Relaxed point defects in AgAu2In3O6 (C2/m)

Each is one defect in a periodic cell, named by the atoms that it adds and removes. Nearby atoms may have rearranged, and its site needn't be the most stable one. Unless it was free, the lattice is the bulk crystal's, which may come from another functional.

One Ag vacancy (Ag4Au10In15O30, charge -1), relaxed in r2SCAN+rVV10:
59
Lattice="7.5784 0 -6.2298 0 9.8498 0 6.646 4.9249 6.2465" pbc="T T T"
Au 7.577 3.309 -6.23
O 7.583 3.291 -4.195
O 7.586 6.553 -4.201
O 7.61 9.848 -4.177
In 6.652 1.603 -3.184
In 6.653 8.243 -3.188
In 9.45 9.85 -3.172
In 9.483 3.299 -3.102
In 6.631 4.924 -3.095
In 9.483 6.547 -3.102
In 3.79 6.553 -3.116
O 2.822 4.923 -2.094
O 8.511 4.925 -2.073
O 5.659 9.849 -2.112
O 11.323 9.848 -2.112
O 2.865 1.666 -2.029
O 5.705 3.242 -2.046
O 11.377 3.241 -2.017
O 5.709 6.606 -2.046
O 11.377 6.602 -2.019
O 2.864 8.18 -2.028
O 8.539 8.181 -2.029
O 8.539 11.518 -2.029
Au 2.876 1.689 0
Au 5.701 3.245 -0.002
Ag 2.869 4.924 0.016
Ag 8.538 4.924 0.027
Au 5.702 6.6 -0.001
Au 11.347 6.62 0.01
Au 2.873 8.153 0.001
Au 8.523 8.174 0.011
Ag 5.688 9.848 -0.016
Ag 11.358 9.852 -0.005
Au 8.526 11.528 0.011
Au 11.352 13.087 0.01
O 5.684 3.251 2.039
O 5.685 6.589 2.04
O 11.359 6.589 2.038
O 2.845 8.167 2.03
O 2.847 11.528 2.027
O 11.359 13.102 2.04
O 2.901 4.921 2.124
O 8.566 4.919 2.123
O 8.515 8.162 2.057
O 5.714 9.843 2.084
O 11.402 9.846 2.106
O 8.519 11.525 2.056
In 4.74 8.222 3.113
In 10.434 8.216 3.126
In 7.593 9.845 3.107
In 4.741 11.469 3.112
In 10.436 14.771 3.129
In 4.774 4.92 3.183
In 7.571 6.526 3.198
In 7.571 13.165 3.193
O 6.615 4.92 4.186
O 6.637 8.216 4.212
O 6.64 11.478 4.206
Au 6.646 11.46 6.241

One Au vacancy (Ag5Au9In15O30, charge -1), relaxed in r2SCAN+rVV10:
59
Lattice="7.5784 0 -6.2298 0 9.8498 0 6.646 4.9249 6.2465" pbc="T T T"
O 7.575 3.261 -4.173
O 7.586 6.604 -4.201
O 7.619 9.822 -4.14
In 6.659 1.655 -3.168
In 9.431 3.296 -3.156
In 6.658 4.888 -3.17
In 3.791 3.296 -3.113
In 3.79 6.547 -3.116
In 9.49 6.557 -3.105
In 6.634 8.221 -3.103
In 9.49 9.843 -3.109
O 2.832 4.933 -2.082
O 8.52 4.955 -2.074
O 5.711 6.564 -2.052
O 5.681 9.873 -2.111
O 11.354 9.857 -2.075
O 2.865 1.651 -2.025
O 5.67 3.265 -2.024
O 11.347 3.263 -2.038
O 11.384 6.572 -2.016
O 2.858 8.192 -2.031
O 8.542 8.191 -2.024
O 8.553 11.48 -2.01
Au 2.86 1.641 0.003
Au 5.678 3.264 0.005
Ag 2.936 4.977 0.005
Ag 8.519 4.959 0.02
Au 5.696 6.565 -0.01
Au 11.362 6.576 0.012
Au 2.873 8.186 0.013
Au 8.547 8.188 0.014
Ag 0.003 9.744 -0.001
Ag 5.702 9.879 -0.006
Ag 11.279 9.909 0.013
Au 8.526 11.491 0.024
Au 14.219 11.547 0.016
Au 11.351 13.113 0.003
O 5.684 3.263 2.043
O 5.675 6.553 2.023
O 11.364 6.576 2.039
O 8.558 8.185 2.044
O 2.844 11.496 2.031
O 11.369 13.113 2.046
O 2.872 4.931 2.092
O 8.546 4.943 2.123
O 2.88 8.185 2.055
O 5.706 9.876 2.089
O 11.392 9.853 2.099
O 8.516 11.488 2.066
In 4.738 4.918 3.125
In 10.437 4.932 3.129
In 4.737 11.48 3.123
In 7.592 13.146 3.119
In 7.569 6.579 3.182
In 4.797 8.22 3.172
In 7.568 9.813 3.184
O 6.609 4.902 4.157
O 6.654 8.186 4.188
O 6.641 11.531 4.215

One In vacancy (Ag5Au10In14O30, charge -3), relaxed in r2SCAN+rVV10:
59
Lattice="7.5784 0 -6.2298 0 9.8498 0 6.646 4.9249 6.2465" pbc="T T T"
Ag 7.574 9.85 -6.209
O 7.66 3.102 -4.274
O 7.665 6.753 -4.277
O 7.586 9.849 -4.114
In 6.636 1.693 -3.111
In 3.879 3.34 -3.116
In 9.39 3.343 -3.112
In 3.881 6.505 -3.116
In 9.392 6.51 -3.11
In 6.635 8.157 -3.112
In 3.811 9.847 -3.107
In 9.461 9.851 -3.12
O 2.799 4.926 -2.071
O 5.684 9.851 -2.111
O 11.362 9.851 -2.103
O 2.843 1.661 -2.045
O 11.382 3.252 -2.041
O 8.689 4.928 -1.99
O 11.382 6.6 -2.041
O 5.61 6.746 -1.953
O 2.843 8.189 -2.04
O 8.561 8.216 -2.002
O 8.562 11.49 -2.005
O 5.605 3.099 -1.948
Au 2.845 1.654 -0.001
Au 0.039 3.185 -0.023
Au 5.659 3.189 0.03
Ag 2.852 4.928 0.002
Ag 8.578 4.918 0.031
Au 11.371 6.581 -0.004
Au 0.038 6.661 -0.026
Au 5.656 6.662 0.026
Au 2.849 8.191 0.003
Au 8.548 8.188 0.025
Ag 5.701 9.847 -0.016
Ag 11.338 9.848 -0.013
Au 8.546 11.509 0.025
Au 11.368 13.11 -0.004
O 11.357 6.559 2.024
O 2.848 8.188 2.047
O 11.228 9.845 2.008
O 2.848 11.51 2.042
O 11.356 13.134 2.025
O 5.693 3.276 2.071
O 2.893 4.924 2.076
O 8.556 4.922 2.121
O 5.692 6.572 2.068
O 8.536 8.175 2.061
O 5.723 9.847 2.092
O 8.536 11.522 2.062
In 4.724 4.925 3.14
In 7.6 6.557 3.132
In 4.738 8.217 3.113
In 7.615 9.848 3.111
In 4.737 11.482 3.111
In 7.6 13.142 3.137
O 6.617 4.927 4.158
O 6.646 8.2 4.18
O 6.644 11.498 4.178

One interstitial O atom (Ag5Au10In15O31, charge -2), loosely relaxed in r2SCAN+rVV10:
61
Lattice="7.5784 0 -6.2298 0 9.8498 0 6.646 4.9249 6.2465" pbc="T T T"
O 7.616 9.85 -4.162
O 7.533 3.285 -4.143
O 7.531 6.563 -4.145
In 9.628 9.854 -3.45
In 6.681 1.61 -3.084
In 6.588 4.925 -3.149
In 6.681 8.242 -3.084
In 3.792 9.849 -3.066
In 9.436 3.33 -2.891
In 9.436 6.524 -2.891
O 11.362 9.861 -2.155
O 5.675 9.853 -2.08
O 2.847 1.68 -2.039
O 11.441 3.199 -2.012
O 5.695 3.259 -2.034
O 2.956 4.926 -2.012
O 8.387 4.929 -1.961
O 5.696 6.594 -2.036
O 11.444 6.661 -2.017
O 2.847 8.171 -2.038
O 8.557 8.279 -1.999
O 8.559 11.427 -2.003
Ag 11.38 9.855 -0.069
Au 2.722 1.896 -0.014
Au 5.694 3.292 -0.004
Ag 14.152 4.928 0.002
Au 5.69 6.56 -0.006
Au 11.436 6.624 0.011
Au 2.719 7.955 -0.014
Au 8.555 8.256 0.042
Ag 5.873 9.826 0.03
Au 8.552 11.443 0.039
Au 11.437 13.081 0.014
Ag 2.856 4.925 0.138
Ag 8.431 4.928 0.112
Au 14.166 8.179 0.052
Au 14.168 11.526 0.051
O 3.862 9.848 1.421
O 2.629 2.01 2.006
O 5.684 3.296 2.026
O 5.683 6.556 2.024
O 2.617 7.847 2.007
O 11.412 6.552 2.059
O 8.579 8.174 2.088
O 11.374 9.847 2.06
O 6.161 9.859 2.124
O 8.582 11.528 2.084
O 11.412 13.145 2.062
O 8.557 4.925 2.174
O 2.811 4.925 2.261
In 4.708 8.329 2.814
In 4.712 11.376 2.813
In 10.46 8.201 3.107
In 10.462 11.498 3.108
In 4.714 4.927 3.175
In 7.564 6.58 3.155
In 7.565 13.122 3.154
In 7.701 9.852 3.384
O 6.609 4.928 4.148
O 6.593 8.163 4.24
O 6.597 11.541 4.241

One interstitial O atom (Ag5Au10In15O31, charge -1, atomic moments summing to 0.9 μB), loosely relaxed in r2SCAN+rVV10:
61
Lattice="7.5784 0 -6.2298 0 9.8498 0 6.646 4.9249 6.2465" pbc="T T T"
Au 7.589 3.283 -6.186
Au 7.582 6.582 -6.188
O 7.637 9.847 -4.192
O 7.592 3.297 -4.143
O 7.589 6.554 -4.143
In 6.637 1.625 -3.152
In 9.488 9.852 -3.165
In 6.636 8.226 -3.147
In 9.483 3.31 -2.997
In 6.64 4.925 -3.026
In 9.482 6.542 -3.003
In 3.768 9.851 -2.575
O 2.854 4.928 -2.113
O 5.847 9.855 -2.076
O 11.325 9.855 -2.091
O 2.742 1.89 -1.997
O 5.689 3.258 -2.018
O 8.505 4.93 -1.959
O 5.689 6.595 -2.02
O 2.749 7.959 -1.991
O 8.543 8.218 -2.032
O 8.538 11.489 -2.033
O 11.411 3.269 -1.935
O 11.41 6.592 -1.944
O 3.644 9.85 -0.342
Au 2.729 1.97 0.044
Au 5.681 3.263 0.018
Ag 2.837 4.933 0.036
Au 5.68 6.592 0.016
Au 2.746 7.886 0.046
Au 8.517 8.223 -0.001
Ag 11.425 9.832 -0.001
Au 8.505 11.483 -0.002
Au 11.366 6.544 0.108
Ag 5.965 9.834 0.061
Au 11.374 13.162 0.115
Ag 8.701 4.915 0.159
O 8.502 8.219 2.026
O 8.502 11.485 2.024
O 5.675 3.275 2.06
O 11.332 6.514 2.149
O 5.676 6.58 2.058
O 2.834 8.112 2.088
O 11.455 9.845 2.091
O 2.829 11.589 2.088
O 2.856 4.922 2.188
O 5.746 9.852 2.186
O 11.329 13.182 2.155
O 8.687 4.922 2.278
In 7.593 6.566 3.107
In 4.742 8.224 3.145
In 10.438 8.231 3.076
In 4.74 11.483 3.142
In 10.44 11.466 3.073
In 7.593 13.136 3.115
In 4.739 4.928 3.167
In 7.599 9.852 3.207
O 6.623 4.93 4.137
O 6.628 11.529 4.247
O 6.629 8.177 4.25
Ag 6.611 4.935 6.213

One interstitial Ag atom (Ag6Au10In15O30, charge +1), relaxed in r2SCAN+rVV10:
61
Lattice="7.5784 0 -6.2298 0 9.8498 0 6.646 4.9249 6.2465" pbc="T T T"
O 7.531 3.27 -4.16
O 7.537 6.582 -4.166
O 7.575 9.848 -4.072
In 6.607 1.632 -3.062
In 3.775 3.301 -3.071
In 9.445 3.321 -3.064
In 6.605 4.928 -3.071
In 9.452 6.532 -3.078
In 3.774 6.553 -3.08
In 6.61 8.219 -3.066
In 3.751 9.849 -3.051
In 9.45 9.852 -3.07
O 2.782 4.932 -2.071
O 11.328 9.856 -2.074
O 2.775 1.707 -1.983
O 5.668 3.263 -1.983
O 11.363 3.27 -1.982
O 8.475 4.932 -2.033
O 5.671 6.595 -1.987
O 11.37 6.586 -1.986
O 2.78 8.148 -1.985
O 8.556 8.155 -1.985
O 5.642 9.853 -1.998
O 8.538 11.542 -1.982
Au 2.572 1.901 0.044
Au 5.655 3.238 0.043
Ag 2.757 4.936 0.027
Au 5.666 6.632 0.041
Au 8.761 7.946 0.043
Au 2.618 7.982 0.04
Au 14.158 8.214 0.044
Ag 6.912 9.764 0.024
Ag 11.41 9.847 0.036
Au 14.161 11.497 0.04
Au 8.681 11.709 0.045
Ag 8.56 4.914 0.063
Ag 14.142 4.929 0.066
Au 11.389 6.565 0.058
Ag 4.398 9.913 0.055
Au 11.375 13.132 0.059
O 5.649 3.262 2.07
O 2.844 4.923 2.122
O 5.655 6.592 2.067
O 11.351 6.566 2.102
O 8.551 8.145 2.069
O 2.779 8.161 2.068
O 11.385 9.849 2.141
O 5.684 9.85 2.077
O 2.763 11.549 2.071
O 8.537 11.552 2.069
O 11.35 13.131 2.102
O 8.54 4.922 2.159
In 4.715 8.224 3.143
In 7.571 9.853 3.136
In 4.711 11.483 3.141
In 4.715 4.928 3.157
In 7.548 6.554 3.158
In 7.545 13.149 3.163
O 6.582 4.93 4.191
O 6.616 8.212 4.229
O 6.613 11.496 4.227

One interstitial Au atom (Ag5Au11In15O30, charge +1), loosely relaxed in r2SCAN+rVV10:
61
Lattice="7.5784 0 -6.2298 0 9.8498 0 6.646 4.9249 6.2465" pbc="T T T"
Ag 7.541 0.074 -6.197
O 7.583 3.308 -4.191
O 7.401 6.683 -4.179
O 7.596 9.857 -4.104
In 9.448 6.598 -3.172
In 6.642 1.648 -3.144
In 9.466 3.32 -3.095
In 6.616 4.959 -3.099
In 3.777 6.568 -3.079
In 6.583 8.273 -3.021
In 9.46 9.872 -3.041
O 2.827 4.928 -2.066
O 8.51 4.992 -2.118
O 5.628 9.915 -2.071
O 11.355 9.894 -2.06
O 2.838 1.654 -2.035
O 5.763 3.259 -2.028
O 11.366 3.284 -2.027
O 5.657 6.596 -1.981
O 11.34 6.607 -2.041
O 2.856 8.249 -2.008
O 8.523 8.197 -2.007
O 8.537 11.543 -1.992
Ag 3.693 4.095 -0.101
Au 2.786 1.528 -0.001
Au 6.074 3.139 0.008
Au 0.033 3.315 0.012
Ag 8.552 5.006 -0.009
Au 5.646 6.59 0.045
Au 11.34 6.613 -0.007
Au 8.528 8.196 0.029
Au 2.882 8.347 0.021
Ag 5.714 9.864 0.022
Ag 11.335 9.852 0.033
Au 13.777 11.749 0.024
Au 11.304 13.14 0.017
Au 8.572 11.516 0.052
Au 1.866 5.802 0.214
O 5.746 3.274 2.037
O 11.373 6.608 2.029
O 2.799 11.497 2.033
O 2.909 4.894 2.079
O 8.533 4.943 2.095
O 5.663 6.609 2.07
O 8.518 8.221 2.063
O 2.842 8.269 2.055
O 5.722 9.855 2.115
O 11.391 9.861 2.126
O 8.52 11.529 2.097
O 11.338 13.131 2.059
In 10.42 4.954 3.095
In 7.579 6.581 3.119
In 10.435 8.225 3.115
In 4.715 11.5 3.062
In 4.752 4.946 3.155
In 4.736 8.251 3.165
In 7.576 9.882 3.181
In 7.592 13.182 3.185
O 6.615 4.972 4.185
O 6.651 8.215 4.231
O 6.542 11.583 4.232

One interstitial Au atom (Ag5Au11In15O30, charge +2, atomic moments summing to 1 μB), loosely relaxed in r2SCAN+rVV10:
61
Lattice="7.5784 0 -6.2298 0 9.8498 0 6.646 4.9249 6.2465" pbc="T T T"
Au 7.581 3.283 -6.216
O 7.578 3.298 -4.196
O 7.422 6.686 -4.183
O 7.593 9.86 -4.122
In 6.641 1.639 -3.134
In 9.467 3.324 -3.091
In 6.615 4.956 -3.1
In 3.778 6.566 -3.098
In 9.447 6.588 -3.131
In 9.459 9.869 -3.08
In 6.588 8.275 -3.03
O 2.835 4.931 -2.059
O 8.5 4.98 -2.102
O 5.631 9.904 -2.059
O 11.338 9.885 -2.079
O 2.846 1.686 -2.023
O 5.766 3.25 -2.024
O 11.367 3.294 -2.015
O 5.662 6.602 -1.984
O 11.354 6.609 -2.022
O 2.842 8.213 -2.001
O 8.522 8.208 -2.002
O 8.545 11.536 -1.996
Au 2.824 1.659 -0.001
Au 6.075 3.073 0.006
Ag 3.893 4.355 -0.042
Ag 8.562 4.999 0.008
Ag 14.19 5.019 0.038
Au 5.676 6.629 0.037
Au 11.354 6.619 0.007
Au 2.825 8.207 0.022
Au 8.525 8.208 0.03
Ag 5.708 9.839 0.03
Ag 11.318 9.84 0.018
Au 8.572 11.513 0.04
Au 13.771 11.797 0.03
Au 11.307 13.149 0.022
Au 1.696 5.577 0.126
O 5.744 3.261 2.032
O 11.374 6.601 2.036
O 2.821 8.216 2.043
O 2.806 11.527 2.024
O 2.893 4.919 2.081
O 8.549 4.947 2.109
O 5.67 6.612 2.06
O 8.517 8.226 2.06
O 5.719 9.855 2.119
O 11.396 9.859 2.116
O 8.516 11.525 2.081
O 11.337 13.14 2.056
In 10.418 4.954 3.131
In 7.586 6.585 3.121
In 10.438 8.229 3.115
In 4.71 11.499 3.071
In 4.753 4.949 3.158
In 4.73 8.247 3.153
In 7.575 9.885 3.18
In 7.589 13.183 3.175
O 6.618 4.977 4.179
O 6.643 8.213 4.238
O 6.531 11.601 4.241

One interstitial In atom (Ag5Au10In16O30, charge +3), loosely relaxed in r2SCAN+rVV10:
61
Lattice="7.5784 0 -6.2298 0 9.8498 0 6.646 4.9249 6.2465" pbc="T T T"
O 7.565 3.327 -4.222
O 7.48 6.648 -4.176
O 7.597 9.869 -4.145
In 6.637 1.642 -3.149
In 3.783 3.302 -3.063
In 9.448 3.331 -3.117
In 6.603 4.956 -3.075
In 3.772 6.592 -3.078
In 6.595 8.275 -3.064
In 9.459 9.882 -3.085
In 9.44 6.62 -3
O 11.351 3.347 -2.067
O 8.509 4.965 -2.086
O 5.634 9.891 -2.082
O 11.335 9.883 -2.056
O 2.846 1.682 -2.009
O 5.767 3.248 -2.023
O 5.663 6.615 -1.992
O 11.367 6.583 -2.031
O 2.831 8.215 -1.982
O 8.497 8.243 -1.982
O 8.552 11.541 -2.02
O 2.698 5.013 -1.883
Au 2.841 1.671 0.01
Au 6.197 2.983 0.011
Ag 4.046 4.292 0.044
Ag 8.564 4.976 0.022
Ag 14.169 5.017 0.025
In 1.776 5.519 -0.001
Au 5.685 6.636 0.032
Au 11.37 6.612 0.013
Au 2.811 8.177 0.038
Ag 5.668 9.829 -0.004
Au 8.639 11.485 0.022
Au 13.843 11.754 0.045
Au 11.337 13.168 -0.009
Au 8.515 8.222 0.054
Ag 11.273 9.829 0.058
O 2.746 5.015 1.916
O 5.737 3.248 2.047
O 11.365 6.622 2.041
O 2.817 11.544 2.027
O 11.348 13.131 2.032
O 8.549 4.944 2.121
O 5.672 6.618 2.057
O 2.798 8.196 2.058
O 8.541 8.224 2.097
O 5.662 9.86 2.079
O 8.543 11.51 2.077
O 11.334 9.857 2.187
In 7.541 9.873 3.037
In 4.74 4.96 3.109
In 10.428 4.956 3.11
In 7.583 6.575 3.143
In 4.707 11.502 3.102
In 4.715 8.25 3.153
In 7.584 13.182 3.17
O 6.598 4.97 4.179
O 6.638 8.243 4.218
O 6.574 11.56 4.247
Au 6.646 8.256 6.236

One interstitial In atom (Ag5Au10In16O30, charge +1), loosely relaxed in r2SCAN+rVV10:
61
Lattice="7.5784 0 -6.2298 0 9.8498 0 6.646 4.9249 6.2465" pbc="T T T"
O 7.567 3.299 -4.21
O 7.518 6.629 -4.124
O 7.606 9.851 -4.13
In 6.647 1.637 -3.148
In 9.466 3.328 -3.127
In 6.624 4.949 -3.075
In 3.778 6.581 -3.101
In 6.61 8.253 -3.058
In 9.477 9.877 -3.075
In 3.79 3.317 -3.048
In 9.458 6.599 -3.008
O 8.507 4.939 -2.058
O 5.648 9.888 -2.095
O 2.836 1.663 -2.018
O 5.774 3.241 -2.011
O 11.359 3.298 -2.037
O 2.754 4.986 -2.03
O 5.654 6.609 -1.992
O 11.383 6.604 -1.992
O 2.855 8.244 -2.004
O 8.52 8.249 -1.98
O 11.358 9.886 -2.047
O 8.552 11.539 -2.033
Au 2.834 1.598 0.006
Au 6.088 3.062 0.022
Ag 3.843 4.265 0.029
Ag 8.549 4.95 0.028
Ag 14.179 4.993 0.032
In 1.708 5.665 -0.023
Au 5.668 6.62 0.033
Au 11.377 6.63 0.041
Au 8.542 8.21 0.044
Au 14.201 8.214 -0.001
Au 2.853 8.281 0.043
Ag 5.66 9.838 -0.012
Au 8.604 11.522 0.004
Au 13.646 11.846 0.047
Au 11.253 13.2 0.001
Ag 11.326 9.839 0.051
O 5.738 3.265 2.049
O 2.836 11.515 2.032
O 8.548 11.546 2.042
O 11.348 13.147 2.036
O 8.538 4.945 2.115
O 2.822 4.987 2.062
O 5.667 6.607 2.059
O 11.367 6.626 2.069
O 2.822 8.218 2.085
O 8.554 8.194 2.07
O 5.675 9.849 2.071
O 11.387 9.852 2.156
In 7.569 9.869 3.025
In 4.733 4.95 3.123
In 10.425 4.959 3.112
In 7.576 6.573 3.134
In 4.739 11.493 3.108
In 4.731 8.246 3.157
In 7.593 13.175 3.177
O 6.596 4.963 4.176
O 6.649 8.233 4.192
O 6.623 11.528 4.197

One interstitial In atom (Ag5Au10In16O30, charge +2, atomic moments summing to 0.9 μB), loosely relaxed in r2SCAN+rVV10:
61
Lattice="7.5784 0 -6.2298 0 9.8498 0 6.646 4.9249 6.2465" pbc="T T T"
O 7.566 3.311 -4.213
O 7.493 6.643 -4.155
O 7.597 9.857 -4.138
In 6.639 1.64 -3.151
In 3.784 3.313 -3.062
In 9.455 3.328 -3.105
In 6.61 4.95 -3.078
In 3.774 6.585 -3.091
In 6.599 8.266 -3.057
In 9.466 9.88 -3.088
In 9.445 6.608 -3.007
O 8.497 4.954 -2.068
O 5.637 9.895 -2.086
O 11.342 9.888 -2.056
O 2.837 1.678 -2.015
O 5.764 3.243 -2.02
O 11.36 3.313 -2.042
O 2.734 4.99 -1.988
O 5.66 6.611 -1.991
O 11.373 6.596 -2.007
O 2.843 8.229 -1.996
O 8.508 8.247 -1.984
O 8.546 11.536 -2.023
Au 2.831 1.65 0.007
Au 6.146 3.004 0.015
Ag 3.991 4.313 0.036
Ag 8.55 4.959 0.028
Ag 14.164 5 0.027
In 1.765 5.546 -0.002
Au 5.685 6.637 0.033
Au 11.372 6.621 0.027
Au 2.83 8.215 0.038
Au 8.536 8.219 0.044
Ag 5.666 9.839 -0.006
Ag 11.295 9.849 0.049
Au 8.626 11.503 0.015
Au 13.78 11.781 0.041
Au 11.309 13.168 0.003
O 5.736 3.258 2.049
O 2.791 4.992 2.023
O 2.818 11.538 2.029
O 11.352 13.139 2.04
O 8.54 4.948 2.12
O 5.666 6.616 2.057
O 11.362 6.623 2.055
O 2.808 8.205 2.07
O 8.544 8.211 2.075
O 5.667 9.856 2.078
O 8.54 11.538 2.059
O 11.366 9.858 2.161
In 7.554 9.876 3.034
In 4.733 4.955 3.118
In 10.422 4.959 3.114
In 7.577 6.581 3.136
In 4.717 11.5 3.099
In 4.719 8.248 3.156
In 7.587 13.182 3.176
O 6.594 4.971 4.175
O 6.641 8.24 4.205
O 6.587 11.549 4.222
Au 6.633 8.229 6.234

O in place of one Ag atom (Ag4Au10In15O31, charge -1), loosely relaxed in r2SCAN+rVV10:
60
Lattice="7.5784 0 -6.2298 0 9.8498 0 6.646 4.9249 6.2465" pbc="T T T"
O 7.566 9.583 -5.658
O 7.588 3.292 -4.196
O 7.587 6.575 -4.199
O 7.618 9.849 -4.17
In 6.627 1.658 -3.172
In 6.634 8.208 -3.165
In 9.488 3.3 -3.108
In 6.635 4.935 -3.114
In 9.487 6.556 -3.116
In 9.508 9.849 -3.139
O 5.692 3.273 -2.052
O 2.816 4.932 -2.104
O 8.511 4.93 -2.086
O 5.698 9.865 -2.15
O 11.37 9.856 -2.109
O 8.521 11.486 -2.062
O 2.879 1.669 -2.04
O 11.375 3.24 -2.029
O 5.695 6.594 -2.044
O 11.374 6.616 -2.031
O 2.875 8.197 -2.041
O 8.529 8.211 -2.048
Au 2.87 1.679 -0.007
Au 5.694 3.265 -0.009
Ag 2.838 4.94 0.01
Ag 8.546 4.935 0.016
Au 5.692 6.593 0.001
Au 11.367 6.628 -0.002
Au 2.86 8.189 -0.006
Au 8.515 8.194 0.001
Ag 5.71 9.855 -0.04
Ag 11.435 9.87 -0.005
Au 8.522 11.518 -0.007
Au 11.379 13.094 0.003
O 5.685 3.261 2.024
O 5.688 6.591 2.035
O 11.368 6.603 2.03
O 2.847 8.186 2.032
O 8.511 8.17 2.046
O 2.844 11.519 2.027
O 8.518 11.532 2.04
O 11.374 13.105 2.039
O 2.901 4.925 2.12
O 8.579 4.931 2.108
O 5.718 9.85 2.065
O 11.403 9.855 2.1
In 10.444 4.929 3.11
In 4.759 8.223 3.096
In 10.422 8.229 3.113
In 7.588 9.855 3.104
In 4.759 11.483 3.093
In 10.425 11.484 3.12
In 4.775 4.925 3.185
In 7.576 6.526 3.195
In 7.578 13.178 3.178
O 6.617 4.921 4.155
O 6.648 8.219 4.201
O 6.649 11.496 4.188
Au 6.653 8.23 6.238
Au 6.655 11.517 6.228

O in place of one Au atom (Ag5Au9In15O31, charge -1), loosely relaxed in r2SCAN+rVV10:
60
Lattice="7.5784 0 -6.2298 0 9.8498 0 6.646 4.9249 6.2465" pbc="T T T"
O 7.576 6.594 -4.197
O 7.555 3.252 -4.133
O 7.61 9.845 -4.129
In 9.425 3.292 -3.169
In 6.65 4.882 -3.152
In 6.647 1.658 -3.133
In 9.472 6.549 -3.103
In 6.64 8.225 -3.122
In 3.801 9.848 -3.12
In 9.472 9.849 -3.097
O 2.823 4.936 -2.087
O 8.52 4.95 -2.075
O 5.708 6.571 -2.058
O 11.359 9.834 -2.103
O 5.675 9.861 -2.102
O 2.834 1.644 -2.041
O 5.644 3.265 -1.999
O 11.34 3.254 -2.042
O 11.379 6.587 -2.036
O 2.858 8.183 -2.044
O 8.537 8.19 -2.014
O 8.559 11.485 -1.999
Au 2.839 1.633 -0.007
Au 5.661 3.266 0.025
Ag 8.594 4.948 0.008
Ag 2.913 4.965 0.004
Ag 14.216 5.134 0.018
Au 5.69 6.573 -0.02
Au 11.381 6.597 0.011
Au 2.835 8.184 -0.006
Au 8.528 8.197 0.025
Ag 11.49 9.741 0.001
Ag 5.736 9.867 0
Au 8.547 11.493 0.026
Au 14.212 11.541 0.022
Au 11.363 13.104 -0.005
O 5.676 6.566 2.019
O 2.824 8.184 2.031
O 2.843 11.488 2.024
O 11.377 13.113 2.038
O 5.679 3.259 2.06
O 2.875 4.932 2.092
O 8.566 4.905 2.103
O 11.356 6.58 2.052
O 8.509 8.197 2.068
O 11.391 9.834 2.102
O 5.731 9.851 2.104
O 8.523 11.506 2.064
In 4.728 4.917 3.144
In 7.586 6.529 3.108
In 4.731 8.212 3.099
In 10.425 8.216 3.137
In 4.728 11.472 3.124
In 10.448 11.469 3.108
In 7.585 13.147 3.136
In 7.585 9.867 3.172
O 6.612 4.927 4.139
O 6.629 8.165 4.152
O 6.63 11.526 4.218
O 6.308 8.033 5.629

O in place of one In atom (Ag5Au10In14O31, charge -1, atomic moments summing to 1.9 μB), loosely relaxed in r2SCAN+rVV10:
60
Lattice="7.5784 0 -6.2298 0 9.8498 0 6.646 4.9249 6.2465" pbc="T T T"
Ag 7.56 9.846 -6.183
O 5.851 4.789 -4.78
O 7.784 3.017 -4.268
O 7.762 6.837 -4.264
O 7.594 9.853 -4.094
In 6.658 1.7 -3.098
In 9.445 3.341 -3.059
In 9.436 6.508 -3.067
In 6.666 8.168 -3.082
In 3.83 9.85 -3.114
In 9.469 9.853 -3.132
In 3.835 3.246 -2.973
In 3.849 6.607 -2.965
O 2.859 4.933 -2.082
O 5.684 9.858 -2.093
O 11.367 9.859 -2.083
O 2.824 1.607 -1.98
O 11.428 3.243 -1.993
O 8.724 4.926 -1.956
O 11.422 6.606 -1.998
O 2.828 8.245 -1.976
O 8.579 8.216 -1.96
O 8.566 11.494 -1.962
O 5.626 3.132 -1.947
O 5.637 6.729 -1.939
Ag 10.822 9.925 -0.068
Au 0.15 3.13 -0.006
Au 5.68 3.194 0.04
Ag 2.861 4.932 0.024
Au 11.397 6.604 0.027
Au 0.128 6.703 0.001
Au 5.675 6.664 0.048
Ag 5.667 9.849 0
Au 11.407 13.082 0.032
Au 2.85 1.634 0.052
Ag 8.579 4.924 0.052
Au 2.853 8.216 0.057
Au 8.557 8.155 0.057
Au 8.53 11.55 0.055
O 11.196 9.843 2.029
O 5.716 3.269 2.077
O 2.925 4.921 2.1
O 8.574 4.923 2.132
O 5.71 6.583 2.083
O 11.364 6.597 2.053
O 2.889 8.192 2.079
O 8.583 8.17 2.094
O 5.746 9.846 2.108
O 2.892 11.508 2.073
O 8.588 11.529 2.093
O 11.37 13.098 2.059
In 7.598 6.544 3.15
In 7.629 9.852 3.12
In 4.772 11.479 3.146
In 4.746 4.926 3.163
In 4.767 8.226 3.16
In 7.6 13.156 3.157
O 6.626 4.927 4.189
O 6.694 8.208 4.209
O 6.689 11.493 4.211
